Relaxed structures from a DFT study of interstitial O in amorphous In-Ga-Zn oxide (In:Ga:Zn = 2:1:3)

They can include metastable forms and reference structures, such as a clean host or a free molecule. Learned potentials proposed many of the starting structures, and made any amorphous part.

A periodic cell (Ga12In24O90Zn36), relaxed in r2SCAN:
162
Lattice="12.7144 0 0 0 12.7144 0 0 0 12.7144" pbc="T T T"
Zn 10.056 11.037 0.138
O 1.599 3.08 0.171
O 11.971 11.296 0.236
O 9.037 0.017 0.632
Zn 7.729 9.165 0.56
O 11.802 1.413 0.724
Zn 4.793 7.364 0.661
O 2.969 7.933 0.672
Zn 12.499 9.364 0.713
O 5.808 0.209 0.98
Zn 9.89 1.812 1.029
In 3.301 4.163 1.005
Zn 5.19 11.109 0.977
Zn 10.08 7.436 1.126
O 1.866 0.438 1.286
Ga 0.251 5.899 1.282
O 6.534 7.801 1.318
O 9.609 9.412 1.255
Ga 0.112 12.567 1.268
Zn 0.154 2.888 1.446
O 1.406 10.054 1.422
O 11.71 4.521 1.499
O 12.069 7.545 1.546
In 7.083 5.744 1.587
O 4.869 5.568 1.657
O 7.051 10.581 1.731
O 1.804 5.403 2.099
O 9.087 6.026 2.158
In 7.503 12.647 2.181
O 4.233 10.357 2.511
In 2.589 8.951 2.761
Zn 2.474 1.365 2.929
O 9.736 2.296 2.935
O 3.61 3.121 2.866
O 6.925 1.794 2.983
O 12.214 12.389 2.992
In 10.423 4.37 3.124
In 6.041 9.125 3.098
O 0.909 2.713 3.219
Ga 4.809 6.111 3.443
In 9.219 10.055 3.416
Zn 10.634 0.663 3.494
O 4.381 7.887 3.517
Zn 12.104 7.893 3.545
O 9.05 12.149 3.569
O 7.948 8.473 3.682
Zn 5.122 2.151 3.802
O 6.607 5.798 3.804
In 2.175 4.332 3.902
O 3.909 0.663 4.014
O 1.253 7.963 4.03
O 10.992 6.287 4.094
Ga 7.996 2.64 4.183
O 10.944 9.251 4.249
In 8.681 6.632 4.267
O 8.732 4.384 4.46
O 2.111 10.648 4.539
O 6.165 10.71 4.465
In 4.121 11.4 4.452
Zn 12.614 2.356 4.839
O 3.759 5.404 4.752
In 0.381 11.867 4.792
O 11.299 3.671 5.035
O 1.222 1.041 5.34
O 6.23 2.933 5.317
O 11.231 0.351 5.421
O 8.708 1.899 5.73
O 1.15 4.496 5.748
Zn 6.365 4.809 5.799
In 12.065 5.631 5.759
O 8.842 10.431 5.783
In 1.508 8.988 5.878
In 9.158 12.524 5.914
Zn 3.916 6.891 6.004
Ga 6.912 10.696 6.145
O 9.119 7.384 6.205
O 12.569 10.443 6.235
In 10.427 9.063 6.281
In 9.568 3.769 6.45
O 3.534 8.7 6.386
O 4.59 11.233 6.537
O 0.046 7.424 6.57
O 7.178 12.462 6.637
Zn 6.693 1.635 6.773
O 5.648 6.364 6.786
Ga 1.882 1.543 6.953
O 7.905 4.857 7.146
Zn 11.498 1.026 7.215
O 3.031 2.949 7.261
Ga 2.108 4.507 7.343
O 6.516 9.28 7.305
O 11.005 5.059 7.46
In 7.503 7.287 7.535
Ga 4.665 9.554 7.628
O 2.909 6.132 7.686
Ga 4.149 12.353 7.916
O 2.371 0.092 7.967
O 0.318 1.878 7.967
O 10.459 2.594 7.989
O 9.899 12.701 7.961
Ga 12.616 10.349 8.081
O 1.33 9.198 8.179
O 5.084 1.192 8.286
O 10.914 9.603 8.26
In 0.845 6.993 8.472
O 7.63 2.226 8.614
Zn 12.001 3.62 8.658
O 0.933 4.765 8.799
Ga 9.303 1.531 8.903
Zn 7.217 4.28 8.877
Zn 10.131 5.975 8.862
In 4.701 6.254 8.871
Zn 3.952 2.669 9.079
O 4.36 10.923 9.056
O 9.024 7.579 9.197
O 4.414 8.373 9.153
O 6.741 6.335 9.283
O 12.443 11.69 9.294
Zn 1.113 0.703 9.412
O 5.16 4.186 9.483
Zn 6.443 0.943 9.614
O 11.754 6.922 9.636
Zn 10.462 11.743 9.561
Zn 2.614 9.264 9.654
O 2.352 2.353 10.156
O 9.016 4.769 10.193
In 10.552 8.648 10.169
O 1.845 7.508 10.281
O 7.293 12.122 10.334
O 10.006 0.911 10.529
Zn 7.759 10.377 10.526
O 11.976 3.429 10.701
In 1.327 4.082 10.93
In 7.993 6.654 10.931
Zn 5.368 8.662 10.898
O 9.71 10.515 10.887
Zn 4.066 11.456 10.875
O 2.195 10.598 11.021
Zn 0.301 11.122 11.183
O 0.592 0.473 11.256
Zn 0.149 7.37 11.262
O 4.205 0.554 11.434
Zn 11.67 1.599 11.43
O 7.007 1.891 11.412
O 4.897 6.835 11.4
O 7.325 8.748 11.362
Zn 5.127 4.704 11.452
O 12.194 9.137 11.461
Zn 8.367 0.426 11.594
Zn 7.99 3.567 11.611
O 3.053 4.984 11.712
Zn 2.911 6.872 11.71
In 10.757 4.82 11.839
O 9.895 6.826 11.989
In 2.354 1.285 12.09
O 0.144 5.68 12.133
O 4.684 10.072 12.128
O 7.036 5.181 12.259
Ga 5.495 1.48 12.448
O 4.788 3.12 12.662
O 9.551 3.341 12.672
Zn 2.695 9.773 12.707

A periodic cell (Ga12In24O91Zn36), relaxed in r2SCAN:
163
Lattice="12.7144 0 0 0 12.7144 0 0 0 12.7144" pbc="T T T"
Zn 2.689 9.908 0.108
Zn 10.062 11.013 0.138
O 1.615 3.072 0.152
O 11.97 11.301 0.243
O 1.91 7.39 0.296
O 9.053 0.012 0.627
Zn 4.785 7.315 0.644
Zn 7.707 9.143 0.592
O 11.824 1.447 0.73
Zn 12.53 9.358 0.718
O 5.835 0.187 0.972
Zn 9.9 1.805 1.015
In 3.325 4.137 0.981
Zn 5.217 11.09 1.007
Zn 10.096 7.433 1.113
O 3.019 8.028 1.059
Ga 0.467 6.064 1.196
O 9.589 9.4 1.249
O 1.886 0.414 1.272
Ga 0.117 12.581 1.265
Zn 0.174 2.955 1.444
O 6.493 7.803 1.366
O 11.79 4.635 1.463
O 1.39 10.118 1.49
In 7.082 5.738 1.579
O 12.06 7.575 1.553
O 4.856 5.564 1.654
O 7.056 10.571 1.771
O 1.858 5.322 2.124
O 9.087 6.023 2.138
In 7.525 12.644 2.179
O 4.252 10.368 2.563
O 3.632 3.082 2.841
Zn 2.492 1.345 2.907
O 9.759 2.321 2.915
O 6.948 1.795 2.967
In 2.546 9.122 2.961
O 12.222 12.405 2.99
In 10.457 4.403 3.077
O 0.917 2.681 3.21
In 6.037 9.105 3.153
Ga 4.8 6.113 3.43
In 9.219 10.053 3.419
Zn 10.644 0.684 3.483
Zn 12.087 7.897 3.54
O 9.067 12.153 3.571
O 4.383 7.888 3.675
O 7.957 8.466 3.692
Zn 5.145 2.155 3.786
O 6.605 5.785 3.776
In 2.206 4.277 3.909
O 3.923 0.672 4.023
O 10.974 6.302 4.09
O 1.224 7.996 4.098
Ga 8.024 2.65 4.157
O 10.951 9.271 4.248
In 8.681 6.62 4.262
O 8.751 4.392 4.436
O 6.182 10.699 4.507
In 4.172 11.438 4.51
O 2.133 10.68 4.579
O 3.781 5.368 4.746
Zn 12.612 2.367 4.831
In 0.373 11.897 4.795
O 11.298 3.686 5.011
O 1.223 1.055 5.348
O 6.241 2.931 5.301
O 11.235 0.379 5.412
O 8.722 1.906 5.709
O 1.136 4.501 5.727
In 12.049 5.631 5.744
Zn 6.352 4.814 5.76
O 8.857 10.43 5.794
Zn 3.927 6.963 5.886
In 1.476 9.015 5.944
In 9.17 12.527 5.904
O 9.116 7.382 6.2
O 12.553 10.485 6.236
Ga 6.944 10.693 6.179
In 10.443 9.041 6.277
In 9.558 3.786 6.436
O 3.512 8.731 6.412
O 12.663 7.462 6.564
O 4.605 11.245 6.582
O 7.196 12.467 6.642
O 5.649 6.402 6.715
Zn 6.716 1.641 6.753
Ga 1.873 1.547 6.966
O 7.877 4.87 7.121
Zn 11.493 1.045 7.21
O 3.027 2.953 7.252
Ga 2.103 4.512 7.312
O 6.521 9.29 7.34
O 10.996 5.066 7.458
In 7.512 7.292 7.534
O 2.884 6.149 7.602
Ga 4.666 9.555 7.648
O 2.343 0.077 7.962
O 0.308 1.886 7.976
O 10.445 2.608 7.981
Ga 4.122 12.35 7.957
O 9.908 12.706 7.954
Ga 12.583 10.388 8.081
O 1.294 9.238 8.168
O 5.066 1.18 8.31
O 10.894 9.621 8.258
In 0.783 6.979 8.426
O 7.62 2.194 8.583
Zn 11.985 3.628 8.661
In 4.698 6.243 8.713
O 0.932 4.759 8.776
Ga 9.3 1.534 8.893
Zn 7.232 4.276 8.866
Zn 10.122 5.93 8.909
Zn 3.957 2.676 9.066
O 4.303 10.902 9.088
O 9.024 7.561 9.208
O 4.397 8.354 9.156
O 6.675 6.435 9.285
O 12.423 11.708 9.311
Zn 1.094 0.694 9.414
O 5.179 4.201 9.427
Zn 6.452 0.925 9.606
O 11.734 6.917 9.634
Zn 2.593 9.293 9.636
Zn 10.438 11.744 9.562
O 2.356 2.314 10.132
O 8.863 4.733 10.098
O 1.818 7.52 10.151
In 10.554 8.646 10.154
O 7.247 12.093 10.372
O 9.993 0.913 10.525
Zn 7.752 10.354 10.547
O 11.957 3.43 10.71
In 1.321 4.039 10.898
In 7.988 6.634 10.916
Zn 5.366 8.649 10.872
O 9.696 10.508 10.884
Zn 4.069 11.428 10.917
O 2.182 10.575 11.065
Zn 0.187 7.404 11.239
Zn 0.286 11.117 11.19
O 0.585 0.47 11.265
Zn 11.664 1.596 11.43
O 7.027 1.89 11.402
Zn 5.166 4.653 11.407
Zn 2.936 6.719 11.401
O 7.304 8.729 11.39
O 4.214 0.532 11.45
O 4.849 6.874 11.487
O 12.177 9.147 11.458
Zn 8.361 0.409 11.592
Zn 8.027 3.575 11.584
O 3.122 4.86 11.608
In 10.875 4.822 12.022
O 9.891 6.758 11.992
In 2.36 1.269 12.082
O 0.194 5.675 12.07
O 7.017 5.183 12.248
O 4.637 10.025 12.191
Ga 5.521 1.461 12.443
O 4.841 3.106 12.677
O 9.56 3.364 12.691

A periodic cell (Ga12In24O91Zn36), relaxed in HSE06:
163
Lattice="12.7144 0 0 0 12.7144 0 0 0 12.7144" pbc="T T T"
O 1.628 3.063 0.15
Zn 2.706 9.914 0.112
Zn 10.075 11.003 0.119
O 11.978 11.298 0.243
O 1.915 7.401 0.33
O 9.062 0.011 0.614
Zn 7.685 9.146 0.594
O 11.836 1.448 0.733
Zn 4.771 7.313 0.67
Zn 12.547 9.346 0.711
O 5.864 0.199 0.956
Zn 9.916 1.804 1.033
In 3.336 4.13 0.973
Zn 5.226 11.107 1.017
Zn 10.104 7.423 1.105
O 2.996 8.022 1.072
Ga 0.474 6.07 1.208
O 9.578 9.396 1.234
O 1.878 0.414 1.258
Ga 0.113 12.577 1.272
O 6.482 7.811 1.382
Zn 0.193 2.955 1.452
O 11.791 4.629 1.493
O 1.397 10.125 1.48
In 7.084 5.766 1.581
O 12.061 7.571 1.569
O 4.865 5.562 1.666
O 7.062 10.58 1.787
O 1.863 5.304 2.114
O 9.08 6.026 2.156
In 7.543 12.653 2.157
O 4.251 10.375 2.562
O 3.653 3.086 2.825
Zn 2.519 1.346 2.877
O 9.778 2.325 2.924
O 6.974 1.783 2.969
In 2.543 9.153 2.957
O 12.236 12.412 3
In 10.458 4.411 3.101
O 0.96 2.687 3.208
In 6.032 9.116 3.161
Ga 4.812 6.131 3.432
In 9.195 10.055 3.376
Zn 10.641 0.669 3.516
Zn 12.069 7.905 3.563
O 9.06 12.137 3.553
O 4.39 7.899 3.666
O 7.951 8.475 3.688
Zn 5.164 2.146 3.775
O 6.614 5.799 3.777
In 2.242 4.279 3.891
O 3.93 0.67 4.013
O 10.97 6.3 4.125
O 1.213 8.049 4.077
Ga 8.039 2.647 4.155
In 8.675 6.631 4.258
O 10.891 9.261 4.259
O 8.754 4.393 4.44
O 6.147 10.69 4.518
In 4.164 11.446 4.511
O 2.148 10.695 4.576
O 3.784 5.383 4.734
Zn 12.681 2.434 4.838
In 0.384 11.903 4.796
O 11.301 3.686 5.015
O 6.253 2.933 5.289
O 11.207 0.324 5.425
O 1.198 1.052 5.375
O 8.736 1.907 5.704
O 1.147 4.449 5.705
Zn 6.38 4.821 5.746
In 12.065 5.607 5.753
O 8.8 10.455 5.8
Zn 3.933 6.958 5.904
In 1.486 9.007 5.94
In 9.149 12.527 5.912
O 9.059 7.397 6.199
O 12.595 10.479 6.211
Ga 6.893 10.717 6.188
In 10.329 9.074 6.254
In 9.556 3.789 6.434
O 3.504 8.726 6.43
O 0.089 7.369 6.546
O 4.607 11.25 6.585
O 7.179 12.485 6.632
Zn 6.723 1.658 6.747
O 5.659 6.404 6.724
Ga 1.867 1.54 6.981
O 7.877 4.858 7.118
Zn 11.478 1.05 7.186
O 3.018 2.941 7.261
Ga 2.104 4.502 7.301
O 10.985 5.068 7.449
O 6.505 9.307 7.356
In 7.485 7.316 7.548
O 2.91 6.114 7.61
Ga 4.652 9.555 7.663
O 9.892 0 7.953
O 2.348 0.075 7.964
O 0.297 1.871 7.977
O 10.445 2.614 7.971
Ga 12.576 10.371 8.046
Ga 4.124 12.349 7.961
O 1.277 9.221 8.167
O 10.893 9.592 8.188
O 5.057 1.173 8.335
In 0.803 6.959 8.433
O 7.622 2.186 8.574
Zn 11.989 3.621 8.663
In 4.708 6.247 8.707
O 0.938 4.748 8.767
Ga 9.302 1.544 8.881
Zn 7.226 4.274 8.858
Zn 10.111 5.929 8.908
Zn 3.959 2.683 9.068
O 4.302 10.903 9.085
O 9.027 7.573 9.219
O 4.378 8.349 9.166
O 6.663 6.494 9.298
O 12.415 11.665 9.301
Zn 1.091 0.683 9.405
O 5.183 4.225 9.43
Zn 6.47 0.913 9.597
O 11.731 6.93 9.605
Zn 2.568 9.275 9.638
Zn 10.451 11.789 9.572
O 2.354 2.315 10.139
O 8.817 4.737 10.075
In 10.574 8.669 10.094
O 1.798 7.5 10.161
O 7.245 12.085 10.387
O 9.992 0.926 10.514
Zn 7.776 10.347 10.527
O 11.968 3.444 10.719
In 1.327 4.027 10.901
In 8.004 6.633 10.913
Zn 5.368 8.629 10.88
O 9.712 10.505 10.851
Zn 4.065 11.422 10.915
O 2.182 10.562 11.066
O 0.576 0.466 11.246
Zn 0.15 7.38 11.224
Zn 0.29 11.105 11.185
Zn 11.663 1.608 11.435
O 7.02 1.902 11.397
Zn 5.164 4.68 11.413
Zn 2.912 6.717 11.428
O 7.306 8.731 11.389
O 4.189 0.524 11.487
O 4.824 6.875 11.515
O 12.151 9.128 11.458
Zn 8.355 0.427 11.588
Zn 8.031 3.592 11.598
O 3.107 4.858 11.615
O 9.888 6.691 12.011
In 2.337 1.261 12.074
In 10.901 4.803 12.072
O 0.193 5.669 12.092
O 4.641 10.034 12.199
O 7.031 5.206 12.264
Ga 5.514 1.469 12.434
O 4.854 3.121 12.672
O 9.585 3.335 12.663

A periodic cell (Ga12In24O90Zn36), relaxed in HSE06:
162
Lattice="12.7144 0 0 0 12.7144 0 0 0 12.7144" pbc="T T T"
Zn 2.71 9.773 0
Zn 10.068 11.027 0.121
O 1.609 3.074 0.168
O 11.979 11.295 0.237
O 9.048 0.018 0.62
Zn 7.709 9.167 0.564
O 11.815 1.414 0.726
Zn 4.778 7.357 0.68
O 2.958 7.932 0.674
Zn 12.51 9.356 0.71
O 5.835 0.219 0.965
Zn 9.908 1.814 1.046
In 3.309 4.16 0.997
Zn 5.197 11.124 0.983
Zn 10.088 7.425 1.119
O 9.598 9.408 1.241
O 1.858 0.439 1.27
Ga 0.245 5.894 1.292
O 6.521 7.811 1.332
Ga 0.109 12.565 1.277
O 1.41 10.055 1.418
Zn 0.168 2.89 1.454
O 11.716 4.517 1.544
In 7.083 5.774 1.59
O 12.068 7.539 1.561
O 4.879 5.565 1.667
O 7.056 10.59 1.746
O 1.804 5.388 2.091
O 9.077 6.03 2.176
In 7.521 12.655 2.159
O 4.232 10.366 2.51
In 2.59 8.974 2.758
Zn 2.5 1.368 2.898
O 9.754 2.299 2.944
O 3.629 3.128 2.85
O 6.948 1.781 2.987
O 12.228 12.398 3.003
In 10.421 4.377 3.149
In 6.034 9.136 3.103
O 0.951 2.717 3.217
Ga 4.817 6.128 3.442
In 9.197 10.056 3.38
Zn 10.63 0.648 3.528
O 4.382 7.898 3.494
Zn 12.086 7.901 3.565
O 9.042 12.132 3.551
O 7.94 8.482 3.676
Zn 5.139 2.144 3.792
O 6.611 5.814 3.807
In 2.205 4.335 3.884
O 3.913 0.664 4.007
O 1.242 8.016 4.012
O 10.987 6.287 4.13
Ga 8.006 2.634 4.186
In 8.672 6.642 4.263
O 10.888 9.242 4.261
O 8.731 4.383 4.463
O 2.129 10.665 4.542
O 6.129 10.697 4.477
In 4.117 11.411 4.452
O 3.755 5.425 4.738
Zn 12.68 2.424 4.847
In 0.395 11.873 4.791
O 11.302 3.673 5.039
O 6.242 2.933 5.31
O 11.202 0.294 5.434
O 1.197 1.038 5.367
O 8.723 1.899 5.726
O 1.16 4.447 5.728
Zn 6.397 4.814 5.79
In 12.083 5.612 5.766
O 8.786 10.454 5.788
In 1.521 8.985 5.871
In 9.137 12.523 5.925
Zn 3.918 6.881 6.029
O 9.06 7.397 6.202
O 12.618 10.439 6.211
Ga 6.86 10.72 6.156
In 10.317 9.089 6.259
In 9.569 3.772 6.446
O 3.527 8.692 6.405
O 4.599 11.236 6.542
O 0.185 7.335 6.553
O 7.162 12.479 6.629
Zn 6.696 1.652 6.776
O 5.659 6.364 6.794
Ga 1.878 1.538 6.966
O 7.912 4.846 7.146
Zn 11.485 1.03 7.191
O 3.022 2.94 7.27
Ga 2.107 4.499 7.334
O 6.502 9.295 7.324
O 10.998 5.063 7.448
In 7.476 7.312 7.546
Ga 4.652 9.55 7.645
O 2.934 6.097 7.7
Ga 4.151 12.349 7.921
O 2.377 0.091 7.967
O 0.308 1.864 7.967
O 10.46 2.6 7.977
Ga 12.609 10.332 8.045
O 9.885 12.71 7.962
O 1.312 9.182 8.182
O 10.913 9.575 8.189
O 5.077 1.183 8.309
In 0.866 6.979 8.478
O 7.634 2.22 8.61
Zn 12.007 3.615 8.653
O 0.938 4.758 8.792
Ga 9.307 1.542 8.892
Zn 7.243 4.295 8.887
Zn 10.124 5.98 8.856
In 4.716 6.25 8.864
Zn 3.957 2.678 9.08
O 4.343 10.917 9.054
O 9.029 7.593 9.206
O 4.402 8.361 9.164
O 6.742 6.373 9.29
O 12.434 11.646 9.285
Zn 1.111 0.694 9.402
O 5.17 4.206 9.489
Zn 6.463 0.933 9.608
O 11.752 6.937 9.607
Zn 10.474 11.787 9.571
Zn 2.591 9.25 9.656
In 10.575 8.673 10.108
O 2.351 2.358 10.162
O 8.986 4.769 10.175
O 1.823 7.493 10.292
O 7.278 12.11 10.359
O 10.003 0.923 10.519
Zn 7.782 10.369 10.508
O 11.982 3.442 10.701
In 1.329 4.075 10.934
In 8.01 6.657 10.93
Zn 5.37 8.649 10.909
O 9.724 10.513 10.854
Zn 4.059 11.45 10.877
O 2.193 10.584 11.025
O 0.582 0.471 11.235
Zn 0.305 11.111 11.179
Zn 0.115 7.349 11.251
Zn 11.668 1.609 11.435
O 7 1.901 11.413
O 4.889 6.831 11.424
O 7.33 8.746 11.361
O 4.178 0.547 11.47
Zn 5.128 4.721 11.457
O 12.165 9.118 11.465
Zn 8.359 0.441 11.591
Zn 7.988 3.578 11.643
O 3.036 4.981 11.719
Zn 2.906 6.87 11.713
In 10.76 4.806 11.843
O 9.891 6.765 12.004
In 2.33 1.28 12.081
O 0.125 5.668 12.148
O 4.689 10.078 12.134
O 7.057 5.204 12.276
Ga 5.486 1.486 12.441
O 9.578 3.319 12.647
O 4.801 3.134 12.664

A periodic cell (Ga12In24O91Zn36, charge -1, net moment 1 μB), relaxed in r2SCAN:
163
Lattice="12.7144 0 0 0 12.7144 0 0 0 12.7144" pbc="T T T"
O 1.6 3.073 0.144
Zn 2.675 9.775 0.064
Zn 10.084 10.993 0.141
O 1.438 7.521 0.151
O 11.983 11.269 0.209
Zn 7.704 9.159 0.584
O 9.05 12.71 0.631
O 11.845 1.389 0.727
Zn 4.861 7.339 0.658
Zn 12.626 9.254 0.678
O 5.816 0.202 0.981
Zn 9.931 1.778 1.013
In 3.307 4.153 0.979
Zn 5.187 11.097 1.009
Ga 0.409 6.095 1.119
Zn 10.053 7.429 1.113
O 3.285 8.237 1.114
O 1.906 0.435 1.285
O 9.568 9.409 1.259
Ga 0.178 12.476 1.273
Zn 0.15 2.938 1.424
O 6.568 7.784 1.395
O 11.769 4.613 1.457
O 1.379 10.21 1.48
In 7.087 5.706 1.59
O 11.962 7.564 1.594
O 4.874 5.57 1.67
O 7.041 10.576 1.763
O 1.829 5.37 2.057
O 9.077 6.001 2.151
In 7.515 12.641 2.179
O 4.284 10.423 2.615
O 3.626 3.113 2.836
Zn 2.489 1.375 2.919
O 9.766 2.305 2.917
In 2.566 9.149 2.913
O 6.943 1.799 2.97
O 12.232 12.378 2.988
In 10.463 4.4 3.075
O 0.919 2.715 3.196
In 6.051 9.133 3.169
Ga 4.82 6.139 3.442
In 9.23 10.053 3.416
Zn 10.661 0.669 3.477
Zn 12.092 7.897 3.548
O 9.067 12.152 3.569
O 7.964 8.477 3.726
Zn 5.14 2.188 3.798
O 6.614 5.767 3.804
O 4.446 7.906 3.787
In 2.185 4.345 3.857
O 3.914 0.714 4.056
Ga 8.037 2.642 4.149
O 10.961 6.301 4.108
O 1.24 8.031 4.073
In 8.678 6.617 4.268
O 10.954 9.274 4.267
O 8.758 4.38 4.441
O 6.221 10.749 4.505
In 4.185 11.472 4.511
O 2.148 10.695 4.584
O 3.762 5.395 4.731
Zn 12.646 2.401 4.831
In 0.38 11.885 4.796
O 11.294 3.676 5.016
O 1.22 1.055 5.335
O 6.243 2.938 5.31
O 11.233 0.35 5.409
O 8.718 1.898 5.709
O 1.13 4.487 5.699
In 12.041 5.62 5.75
Zn 6.351 4.818 5.775
O 8.857 10.433 5.81
Zn 3.965 7.009 5.871
In 1.491 9.018 5.934
In 9.172 12.524 5.907
O 9.105 7.372 6.214
O 12.577 10.479 6.248
Ga 6.946 10.707 6.189
In 10.426 9.033 6.283
In 9.552 3.774 6.439
O 12.68 7.446 6.546
O 3.509 8.755 6.457
O 4.625 11.268 6.569
O 5.645 6.401 6.74
O 7.206 12.476 6.675
Zn 6.723 1.652 6.761
Ga 1.886 1.539 6.949
O 7.877 4.861 7.138
Zn 11.502 1.018 7.202
O 3.033 2.948 7.234
Ga 2.115 4.511 7.277
O 6.52 9.296 7.34
O 10.986 5.054 7.459
In 7.495 7.292 7.543
O 2.89 6.146 7.569
Ga 4.671 9.591 7.67
Ga 4.164 12.38 7.946
O 2.378 0.087 7.96
O 0.32 1.857 7.961
O 10.454 2.585 7.963
O 9.914 12.695 7.959
Ga 12.584 10.36 8.091
O 1.283 9.199 8.187
O 5.088 1.221 8.3
O 10.887 9.607 8.255
In 0.794 6.952 8.41
O 7.64 2.212 8.601
Zn 11.994 3.595 8.651
O 0.928 4.733 8.735
In 4.657 6.271 8.756
Ga 9.314 1.523 8.9
Zn 7.216 4.29 8.883
Zn 10.119 5.929 8.9
Zn 3.945 2.691 9.063
O 4.399 10.955 9.079
O 9.014 7.55 9.204
O 4.407 8.383 9.165
O 6.666 6.408 9.295
O 12.425 11.694 9.305
Zn 1.116 0.692 9.407
O 5.146 4.22 9.44
Zn 6.46 0.93 9.604
O 11.737 6.912 9.615
Zn 10.438 11.728 9.568
Zn 2.575 9.17 9.66
O 2.351 2.342 10.133
O 8.895 4.731 10.14
O 1.883 7.373 10.125
In 10.546 8.631 10.156
O 7.311 12.113 10.326
O 10.01 0.898 10.529
Zn 7.739 10.362 10.552
O 11.947 3.355 10.674
In 1.304 4.063 10.893
In 7.973 6.64 10.925
Zn 5.349 8.677 10.898
O 9.69 10.493 10.887
Zn 4.028 11.431 10.895
O 2.195 10.501 11.04
Zn 0.209 7.353 11.211
Zn 0.298 11.076 11.175
O 0.636 0.427 11.253
O 4.203 0.54 11.43
Zn 11.705 1.54 11.435
O 7.013 1.876 11.408
Zn 5.1 4.707 11.41
O 7.303 8.731 11.386
O 12.183 9.124 11.402
O 4.809 6.896 11.482
Zn 8.375 0.411 11.598
Zn 7.975 3.568 11.602
O 3.066 4.942 11.667
Zn 2.863 6.838 11.704
In 10.796 4.769 11.95
O 0.064 5.573 12
O 9.855 6.76 11.992
In 2.365 1.288 12.088
O 4.704 10.095 12.143
O 6.986 5.181 12.247
Ga 5.499 1.463 12.44
O 4.801 3.11 12.645
O 9.511 3.335 12.708

A periodic cell (Ga12In24O91Zn36, charge -1, net moment 1 μB), relaxed in HSE06:
163
Lattice="12.7144 0 0 0 12.7144 0 0 0 12.7144" pbc="T T T"
O 1.617 3.063 0.142
Zn 2.68 9.779 0.072
Zn 10.09 10.979 0.116
O 1.493 7.528 0.19
O 11.981 11.274 0.205
Zn 7.675 9.156 0.592
O 9.056 12.708 0.616
O 11.856 1.392 0.732
Zn 4.823 7.338 0.694
Zn 12.632 9.249 0.671
O 5.842 0.206 0.963
Zn 9.944 1.775 1.027
In 3.323 4.141 0.966
Zn 5.194 11.105 1.025
Ga 0.447 6.111 1.132
Zn 10.069 7.417 1.101
O 3.24 8.236 1.164
O 9.556 9.399 1.239
O 1.898 0.433 1.269
Ga 0.176 12.468 1.279
Zn 0.174 2.935 1.434
O 6.537 7.797 1.417
O 11.776 4.61 1.484
O 1.368 10.236 1.467
In 7.088 5.741 1.584
O 11.978 7.56 1.602
O 4.881 5.566 1.679
O 7.046 10.581 1.789
O 1.846 5.346 2.055
O 9.073 6.006 2.163
In 7.533 12.646 2.155
O 4.282 10.419 2.627
O 3.652 3.108 2.816
Zn 2.519 1.371 2.885
O 9.785 2.308 2.922
In 2.533 9.216 2.92
O 6.971 1.782 2.971
O 12.247 12.383 2.998
In 10.466 4.407 3.095
O 0.964 2.716 3.194
In 6.043 9.134 3.191
Ga 4.837 6.138 3.443
In 9.208 10.052 3.369
Zn 10.658 0.652 3.504
Zn 12.07 7.905 3.566
O 9.061 12.132 3.551
O 7.962 8.481 3.721
Zn 5.161 2.172 3.784
In 2.227 4.335 3.844
O 6.631 5.768 3.795
O 4.469 7.895 3.814
O 3.925 0.706 4.041
Ga 8.056 2.636 4.144
O 10.957 6.3 4.137
O 1.223 8.092 4.059
In 8.673 6.622 4.261
O 10.895 9.266 4.275
O 8.766 4.377 4.441
O 6.186 10.733 4.526
In 4.183 11.478 4.522
O 2.161 10.718 4.585
O 3.774 5.392 4.722
Zn 12.71 2.467 4.838
In 0.39 11.901 4.801
O 11.299 3.68 5.016
O 6.255 2.934 5.297
O 11.207 0.306 5.42
O 1.198 1.058 5.364
O 8.735 1.899 5.701
O 1.141 4.445 5.676
Zn 6.377 4.821 5.754
In 12.054 5.6 5.756
O 8.804 10.457 5.821
Zn 3.99 7.029 5.853
In 1.496 9.011 5.937
In 9.155 12.523 5.913
O 9.05 7.383 6.209
O 12.617 10.481 6.224
Ga 6.902 10.73 6.206
In 10.315 9.06 6.257
In 9.551 3.779 6.436
O 0.091 7.363 6.527
O 3.499 8.758 6.476
O 4.628 11.277 6.583
O 5.66 6.41 6.732
O 7.193 12.495 6.664
Zn 6.733 1.669 6.756
Ga 1.877 1.541 6.967
O 7.872 4.845 7.125
Zn 11.486 1.03 7.18
O 3.023 2.944 7.244
Ga 2.117 4.511 7.263
O 10.973 5.057 7.447
O 6.507 9.315 7.365
O 2.911 6.124 7.568
In 7.473 7.317 7.556
Ga 4.658 9.59 7.688
O 2.373 0.087 7.96
O 0.305 1.85 7.965
O 10.45 2.596 7.958
Ga 4.152 12.379 7.959
O 9.901 12.705 7.956
Ga 12.572 10.35 8.055
O 1.26 9.189 8.184
O 10.886 9.579 8.185
O 5.072 1.21 8.33
In 0.803 6.935 8.416
O 7.638 2.195 8.587
Zn 11.997 3.594 8.658
O 0.936 4.727 8.727
In 4.668 6.275 8.718
Ga 9.313 1.534 8.888
Zn 7.208 4.29 8.868
Zn 10.108 5.918 8.911
Zn 3.947 2.702 9.066
O 4.364 10.948 9.084
O 9.017 7.56 9.215
O 4.391 8.374 9.175
O 6.646 6.476 9.301
O 12.413 11.656 9.296
Zn 1.109 0.685 9.399
O 5.153 4.247 9.434
Zn 6.476 0.916 9.597
O 11.731 6.914 9.589
Zn 10.447 11.77 9.576
Zn 2.554 9.178 9.651
O 2.349 2.342 10.138
O 8.818 4.73 10.092
O 1.861 7.379 10.126
In 10.572 8.647 10.093
O 7.289 12.094 10.352
O 10.004 0.91 10.517
Zn 7.764 10.345 10.532
O 11.956 3.38 10.69
O 9.703 10.485 10.848
In 1.309 4.052 10.899
In 7.987 6.633 10.916
Zn 5.351 8.65 10.908
Zn 4.029 11.419 10.909
O 2.188 10.494 11.047
O 0.619 0.43 11.233
Zn 0.193 7.349 11.203
Zn 0.296 11.068 11.171
Zn 11.698 1.557 11.442
O 7.01 1.886 11.403
Zn 5.11 4.731 11.41
O 7.304 8.725 11.391
O 12.153 9.11 11.409
O 4.179 0.53 11.468
O 4.791 6.895 11.528
Zn 8.364 0.424 11.591
Zn 7.993 3.584 11.605
O 3.063 4.924 11.661
Zn 2.849 6.813 11.671
In 10.85 4.759 12.04
O 0.095 5.58 12.031
O 9.852 6.678 12.012
In 2.341 1.276 12.078
O 4.691 10.083 12.166
O 7.005 5.201 12.26
Ga 5.496 1.469 12.431
O 4.824 3.123 12.642
O 9.544 3.31 12.676
